Relaxed surfaces of TaSi2 (Fddd)

Miller indices refer to the conventional cell with roughly a = 8.3 Å, b = 4.8 Å, c = 8.8 Å. A slab's termination, or an adsorbate's site, needn't be the most stable one. Unless it was free, the lattice is the bulk crystal's, which may come from another functional.

A (311) slab (20 Si and 10 Ta atoms), relaxed in r2SCAN:
30
Lattice="4.9201 0 0 1.4549 7.5669 0 0 0 25.1101" pbc="T T F"
Si 3.921 3.099 7.548
Si 0.213 0.45 7.625
Ta 2.809 5.604 7.83
Si 2.639 0.265 7.976
Si 5.263 5.088 8.054
Ta 1.474 2.686 8.283
Si 1.578 6.666 9.799
Ta 3.92 1.539 9.928
Si 2.787 4.003 10.038
Si 5.241 3.767 10.379
Ta 4.052 6.202 10.497
Si 1.458 1.082 10.571
Si 2.747 2.56 12.18
Ta 1.622 5.022 12.281
Si 5.371 7.47 12.364
Si 2.909 7.234 12.746
Ta 5.203 2.115 12.829
Si 4.078 4.577 12.93
Si 5.367 6.055 14.539
Ta 2.773 0.935 14.613
Si 1.584 3.37 14.731
Si 4.038 3.134 15.072
Ta 2.905 5.598 15.183
Si 0.326 0.471 15.311
Ta 5.351 4.451 16.828
Si 1.562 2.048 17.056
Si 4.186 6.871 17.134
Ta 4.016 1.533 17.28
Si 1.691 6.687 17.485
Si 2.904 4.038 17.562

A (111) slab (16 Si and 8 Ta atoms), relaxed in r2SCAN:
24
Lattice="4.8787 0 0 1.1649 4.7802 0 0 0 29.6968" pbc="T T F"
Si 1.162 2.548 7.78
Si 2.541 0.627 8.363
Ta 3.706 2.93 8.842
Ta 0.109 0.076 9.625
Si 1.451 2.277 10.143
Si 3.872 4.266 10.998
Si 3.688 1.766 11.178
Si 1.214 3.746 12.1
Ta 1.395 1.151 12.527
Ta 3.822 3.089 13.432
Si 3.989 0.518 13.821
Si 1.539 2.468 14.755
Si 2.504 4.76 14.942
Si 3.768 1.93 15.875
Ta 5.099 4.139 16.264
Ta 1.483 1.297 17.169
Si 2.828 3.482 17.597
Si 4.069 0.682 18.519
Si 5.05 2.962 18.698
Si 1.427 0.171 19.553
Ta 2.769 2.372 20.072
Ta 5.216 4.298 20.855
Si 5.216 1.821 21.334
Si 2.881 4.68 21.916

A (101) slab (20 Si and 10 Ta atoms), relaxed in r2SCAN:
30
Lattice="4.7678 0 0 0 6.0533 0 0 0 28.8182" pbc="T T F"
Si 0.01 2.201 7.521
Si 1.182 5.228 7.521
Ta 3.578 0.057 8.455
Ta 2.382 3.084 8.455
Si 1.185 0.943 9.205
Si 0.007 3.97 9.205
Si 3.603 2.083 10.449
Si 2.357 5.11 10.449
Ta 1.192 3.007 11.404
Ta 0 6.033 11.404
Si 2.387 0.87 12.294
Si 3.572 3.897 12.294
Si 4.767 2.025 13.487
Si 1.193 5.052 13.487
Ta 2.389 2.926 14.409
Ta 3.571 5.953 14.409
Si 1.193 0.8 15.332
Si 4.767 3.827 15.332
Si 3.572 1.956 16.525
Si 2.387 4.982 16.525
Ta 1.192 2.846 17.414
Ta 0 5.873 17.414
Si 2.357 0.743 18.369
Si 3.603 3.77 18.369
Si 0.007 1.883 19.614
Si 1.185 4.909 19.614
Ta 2.382 2.768 20.363
Ta 3.578 5.795 20.363
Si 1.182 0.625 21.297
Si 0.01 3.651 21.297

A (211) slab (28 Si and 14 Ta atoms), relaxed in r2SCAN with the first 16 atoms held:
42
Lattice="4.9201 0 0 0.2998 11.9188 0 0 0 25.3268" pbc="T T F"
Si 3.915 1.948 10.723
Si 2.91 10.887 10.723
Ta 1.455 1.338 11.321
Ta 2.76 4.318 11.321
Si 0.3 3.708 11.919
Si 1.605 6.688 11.919
Si 4.065 6.387 12.213
Si 0.45 9.367 12.213
Ta 2.91 8.757 12.811
Ta 4.215 11.737 12.811
Si 2.76 2.188 13.408
Si 1.755 11.127 13.408
Si 0.3 1.887 13.703
Si 1.605 4.867 13.703
Ta 4.065 4.257 14.3
Ta 0.45 7.237 14.3
Si 2.659 8.249 7.506
Si 1.643 10.707 7.848
Si 0.391 7.599 7.895
Ta 4.122 10.167 8.479
Si 2.691 0.68 8.643
Ta 0.227 1.242 8.593
Si 3.971 3.65 8.832
Si 1.485 3.419 9.168
Si 2.717 6.279 9.151
Ta 0.294 5.764 9.866
Ta 1.604 8.821 9.927
Si 4.053 8.143 10.345
Si 0.46 11.18 10.452
Si 2.925 6.654 14.887
Si 4.178 9.636 14.88
Si 1.706 9.33 15.153
Si 2.749 0.437 15.437
Ta 1.62 2.854 15.687
Ta 0.588 11.705 15.724
Si 4.098 2.297 16.334
Si 0.431 5.183 16.443
Si 2.87 4.914 16.782
Si 4.159 7.907 16.905
Ta 1.691 7.391 17.027
Ta 3.006 10.204 17.098
Si 0.554 9.851 17.761

A (211) slab (28 Si and 14 Ta atoms), relaxed in r2SCAN:
42
Lattice="4.9201 0 0 0.2998 11.9188 0 0 0 25.0324" pbc="T T F"
Si 2.799 6.222 7.511
Si 0.59 3.22 7.882
Ta 0.336 5.758 8.187
Ta 1.657 8.629 8.299
Si 4.106 8.112 8.411
Si 0.484 11.039 8.516
Si 2.919 10.82 8.871
Si 3.837 1.735 8.972
Ta 2.742 4.264 9.526
Ta 1.42 1.288 9.57
Si 0.267 3.714 10.202
Si 1.634 6.658 10.153
Si 4.079 6.368 10.418
Si 0.415 9.327 10.431
Ta 2.89 8.741 11.04
Ta 4.218 11.712 11.002
Si 2.769 2.181 11.594
Si 1.755 11.135 11.585
Si 0.302 1.841 11.928
Si 1.612 4.836 11.939
Ta 4.056 4.262 12.511
Ta 0.459 7.232 12.522
Si 2.903 6.658 13.093
Si 4.213 9.653 13.105
Si 2.76 0.358 13.447
Si 1.745 9.313 13.438
Ta 1.624 2.753 13.993
Ta 0.596 11.7 14.031
Si 4.099 2.167 14.601
Si 0.436 5.126 14.614
Si 4.248 7.779 14.831
Si 2.88 4.836 14.879
Ta 1.772 7.23 15.506
Ta 3.094 10.206 15.463
Si 0.678 9.759 16.061
Si 1.595 0.674 16.161
Si 4.03 0.455 16.516
Si 0.408 3.382 16.622
Ta 2.857 2.865 16.733
Ta 4.179 5.736 16.846
Si 3.925 8.274 17.151
Si 1.715 5.272 17.522

A (115) slab (28 Si and 14 Ta atoms), relaxed in r2SCAN:
42
Lattice="4.8787 0 0 0.9456 11.2551 0 0 0 25.9566" pbc="T T F"
Si 1.14 7.85 7.19
Si 4.852 1.825 7.914
Ta 3.577 7.43 8.069
Ta 2.472 0.916 8.546
Si 1.17 5.928 8.473
Si 1.07 10.783 8.927
Si 3.599 4.881 8.965
Si 3.396 9.642 9.252
Ta 1.297 3.496 9.601
Ta 1.049 8.258 9.947
Si 3.794 2.326 10.095
Si 3.631 6.878 10.511
Si 1.13 0.987 10.672
Si 1.059 5.727 10.979
Ta 4.654 10.992 11.218
Ta 3.618 4.418 11.594
Si 2.371 9.641 11.708
Si 1.306 3.058 12.129
Si 4.637 8.481 12.189
Si 3.556 1.883 12.634
Ta 2.333 7.136 12.754
Ta 1.271 0.547 13.203
Si 4.927 5.8 13.323
Si 2.298 4.624 13.827
Si 4.792 10.457 13.768
Si 2.179 9.297 14.249
Ta 4.865 3.265 14.362
Ta 4.774 7.945 14.739
Si 2.546 1.955 14.977
Si 2.474 6.695 15.284
Si 4.852 0.804 15.446
Si 4.689 5.357 15.862
Ta 3.501 10.679 16.009
Ta 2.307 4.186 16.355
Si 1.153 9.296 16.705
Si 4.884 2.801 16.992
Si 3.48 8.154 17.03
Ta 1.132 6.767 17.411
Si 2.434 1.754 17.483
Ta 0.028 0.252 17.888
Si 3.631 5.857 18.042
Si 3.41 11.088 18.766

A (117) slab (36 Si and 18 Ta atoms), relaxed in r2SCAN:
54
Lattice="4.8787 0 0 -1.6034 15.1824 0 0 0 25.4551" pbc="T T F"
Si 3.683 3.651 7.305
Si 0.934 12.709 7.509
Ta 1.243 3.181 8.148
Ta 3.447 11.742 8.071
Si 1.01 10.357 8.274
Si 3.721 1.617 8.402
Si 3.506 9.156 8.666
Si 1.247 0.537 8.794
Ta 1.097 7.901 9.221
Ta 2.253 14.274 9.314
Si 3.606 6.543 9.361
Si 1.086 5.293 9.496
Si -0.133 13.058 9.722
Ta 3.604 3.822 10.079
Si 2.101 11.688 10.185
Si 1.299 2.401 10.518
Ta -0.17 10.413 10.66
Si 3.591 1.201 10.875
Si 2.404 9.078 11.018
Si -0.265 7.789 11.34
Ta -0.328 15.025 11.379
Ta 2.278 6.469 11.65
Si 2.252 13.623 11.809
Si 0.017 5.051 11.98
Si -0.376 12.421 12.239
Si 2.292 3.849 12.321
Ta 2.219 11.047 12.695
Ta 0.001 2.422 12.76
Si -0.072 9.62 13.134
Si 2.596 1.047 13.216
Si 2.203 8.418 13.475
Si 3.244 15.028 13.646
Ta -0.058 7 13.806
Si 2.485 5.68 14.115
Ta 0.945 13.626 14.076
Si -0.183 4.391 14.437
Si 3.507 12.268 14.58
Ta 2.39 3.056 14.795
Si 0.921 11.068 14.938
Si 0.119 1.781 15.27
Ta 3.495 9.647 15.376
Si 2.353 0.411 15.734
Si 1.134 8.176 15.959
Si 3.493 6.926 16.094
Ta 3.243 14.377 16.141
Ta 1.123 5.568 16.234
Si 0.973 12.932 16.661
Si 3.593 4.313 16.789
Si 3.378 11.852 17.053
Si 1.21 3.112 17.181
Ta 0.977 10.288 17.307
Ta 3.652 1.727 17.385
Si 1.286 0.76 17.946
Si 3.416 9.818 18.15

A (001) slab (16 Si and 8 Ta atoms), relaxed in r2SCAN:
24
Lattice="4.7678 0 0 2.3839 4.2566 0 0 0 29.9639" pbc="T T F"
Si 2.503 1.449 7.29
Si 4.649 2.808 7.29
Ta 0 0 7.519
Si 1.223 0.834 9.547
Si 5.929 3.422 9.547
Ta 3.576 2.128 9.63
Si 4.78 1.278 11.74
Si 2.372 2.979 11.74
Ta 2.384 0 11.768
Si 3.577 0.853 13.9
Ta 1.192 2.128 13.913
Si 3.575 3.403 13.9
Ta 0 0 16.051
Si 2.383 1.275 16.064
Si 4.769 2.982 16.064
Si 1.18 0.851 18.223
Ta 3.576 2.128 18.196
Si 5.972 3.406 18.223
Ta 2.384 0 20.333
Si 4.737 1.294 20.417
Si 2.415 2.963 20.417
Ta 1.192 2.128 22.445
Si 3.457 0.68 22.674
Si 3.695 3.577 22.674

A (711) slab (40 Si and 20 Ta atoms), relaxed in r2SCAN:
60
Lattice="4.9201 0 0 1.7547 15.2057 0 0 0 27.9231" pbc="T T F"
Si 4.19 12.585 7.682
Ta 1.725 12.638 8.445
Si 5.374 10.395 8.534
Si 5.071 1.682 8.812
Si 2.912 10.38 8.918
Ta 2.611 1.508 9.548
Ta 1.629 8.199 9.468
Si 3.061 14.515 9.577
Si 4.084 7.857 9.839
Si 2.775 5.796 9.881
Si 5.527 14.442 9.944
Ta 4.229 12.146 10.413
Si 3.933 3.387 10.695
Ta 5.243 5.655 10.731
Si 1.449 3.273 11.057
Si 5.334 9.813 11.053
Si 1.759 11.944 11.133
Ta 0.161 0.975 11.502
Ta 2.884 9.598 11.825
Si 1.614 7.389 12.058
Si 3.051 13.849 12.125
Si 2.618 0.772 12.244
Si 4.079 7.269 12.446
Ta 2.739 5.016 12.623
Ta 5.508 13.612 12.958
Si 3.913 2.677 13.227
Si 4.211 11.379 13.181
Si 5.209 4.805 13.391
Si 1.748 11.264 13.634
Ta 5.378 9.028 13.878
Ta 1.447 2.437 14.045
Si 0.156 0.2 14.289
Si 1.616 6.659 14.532
Si 2.613 0.086 14.742
Si 2.911 8.788 14.696
Ta 3.072 13.058 14.965
Ta 4.085 6.449 15.301
Si 2.746 4.195 15.477
Si 4.206 10.693 15.679
Si 5.528 12.821 15.798
Si 5.21 4.076 15.865
Ta 3.94 1.866 16.098
Ta 1.744 10.489 16.421
Si 1.901 14.726 16.79
Si 1.49 1.652 16.87
Si 5.376 8.191 16.867
Ta 1.581 5.81 17.192
Si 2.891 8.077 17.228
Ta 4.35 14.524 17.51
Si 4.049 5.668 18.043
Si 3.053 12.228 17.979
Si 2.741 3.608 18.084
Si 5.518 12.155 18.347
Ta 4.214 9.956 18.375
Ta 5.196 3.265 18.455
Si 3.913 1.084 19.005
Si 1.754 9.782 19.111
Si 1.451 1.07 19.389
Ta 1.935 14.032 19.478
Si 4.39 14.085 20.241

A (013) slab (36 Si and 18 Ta atoms), relaxed in r2SCAN:
54
Lattice="8.5132 0 0 0 8.347 0 0 0 24.7338" pbc="T T F"
Si 2.675 0.091 7.388
Si 7.966 4.265 7.388
Si 5.753 0.118 7.587
Ta 2.149 4.136 7.575
Si 4.889 4.292 7.587
Ta 8.492 8.31 7.575
Si 1.332 1.96 8.481
Si 7.133 2.084 8.49
Si 0.797 6.134 8.481
Si 3.509 6.257 8.49
Ta 4.227 2.005 8.675
Ta 6.415 6.178 8.675
Si 2.952 4.125 9.916
Si 5.582 4.064 9.9
Ta 8.484 4.057 9.95
Ta 2.158 8.23 9.95
Si 5.059 8.237 9.9
Si 7.689 8.298 9.916
Si 0.862 1.928 11.102
Si 3.419 1.961 11.122
Ta 6.416 1.952 11.121
Si 1.267 6.102 11.102
Ta 4.226 6.126 11.121
Si 7.222 6.134 11.122
Ta 2.116 3.997 12.367
Si 5.089 3.997 12.367
Si 7.687 3.997 12.367
Ta 0.013 8.17 12.367
Si 2.954 8.17 12.367
Si 5.552 8.17 12.367
Si 1.267 1.892 13.632
Ta 4.226 1.868 13.613
Si 7.222 1.859 13.612
Si 3.419 6.033 13.612
Ta 6.416 6.041 13.613
Si 0.862 6.065 13.632
Si 2.952 3.869 14.818
Si 5.582 3.93 14.834
Ta 8.484 3.937 14.784
Si 7.689 8.042 14.818
Ta 2.158 8.11 14.784
Si 5.059 8.103 14.834
Ta 6.415 1.815 16.059
Ta 4.227 5.989 16.059
Si 3.509 1.736 16.244
Si 7.133 5.91 16.244
Si 0.797 1.86 16.252
Si 1.332 6.033 16.252
Si 4.889 3.702 17.147
Si 5.753 7.875 17.147
Ta 2.149 3.857 17.158
Ta 8.492 8.031 17.158
Si 7.966 3.729 17.346
Si 2.675 7.902 17.346
